Relaxed structures from a DFT study of gaseous YH2(OH); name: dihydrido(hydroxo)yttrium

They can include metastable forms and fragments. An ion may have rearranged or come apart. Learned potentials proposed many of the starting structures.

The neutral form of YH2(OH) (3 H, 1 O and 1 Y atoms, singlet), relaxed in ωB97X-D3(BJ):
5
pbc="F F F"
Y 0.381 -0.014 -0.459
H -0.104 0.942 -2.168
H 2.235 -0.758 -0.169
O -0.946 -0.077 1.035
H -1.565 -0.093 1.76

The cation of YH2(OH) (3 H, 1 O and 1 Y atoms, charge +1, doublet), relaxed in ωB97X-D3(BJ):
5
pbc="F F F"
Y 0.128 -1.174 0.843
H 1.221 1.134 1.029
H 0.804 1.209 0.404
O -0.829 -0.691 -0.741
H -1.324 -0.479 -1.535

The anion of YH2(OH) (3 H, 1 O and 1 Y atoms, charge -1, doublet), relaxed in ωB97X-D3(BJ):
5
pbc="F F F"
Y 0.211 -0.444 -0.667
H 0.062 1.164 -1.948
H 2.18 -0.619 -0.085
O -0.936 -0.091 0.975
H -1.517 -0.009 1.725

The neutral form of YH(OH) (2 H, 1 O and 1 Y atoms, doublet), relaxed in ωB97X-D3(BJ):
4
pbc="F F F"
Y -0.154 1.091 0.191
H -1.946 1.002 -0.668
O 0.865 -0.607 0.258
H 1.234 -1.485 0.22

The cation of YH(OH) (2 H, 1 O and 1 Y atoms, charge +1, singlet), relaxed in ωB97X-D3(BJ):
4
pbc="F F F"
Y -0.168 1.132 0.17
H -1.861 0.759 -0.628
O 0.822 -0.506 0.243
H 1.207 -1.385 0.215

The anion of YH(OH) (2 H, 1 O and 1 Y atoms, charge -1, singlet), relaxed in ωB97X-D3(BJ):
4
pbc="F F F"
Y -0.157 1.059 0.305
H -1.93 1.146 -0.721
O 0.717 -0.761 0.147
H 1.37 -1.444 0.27
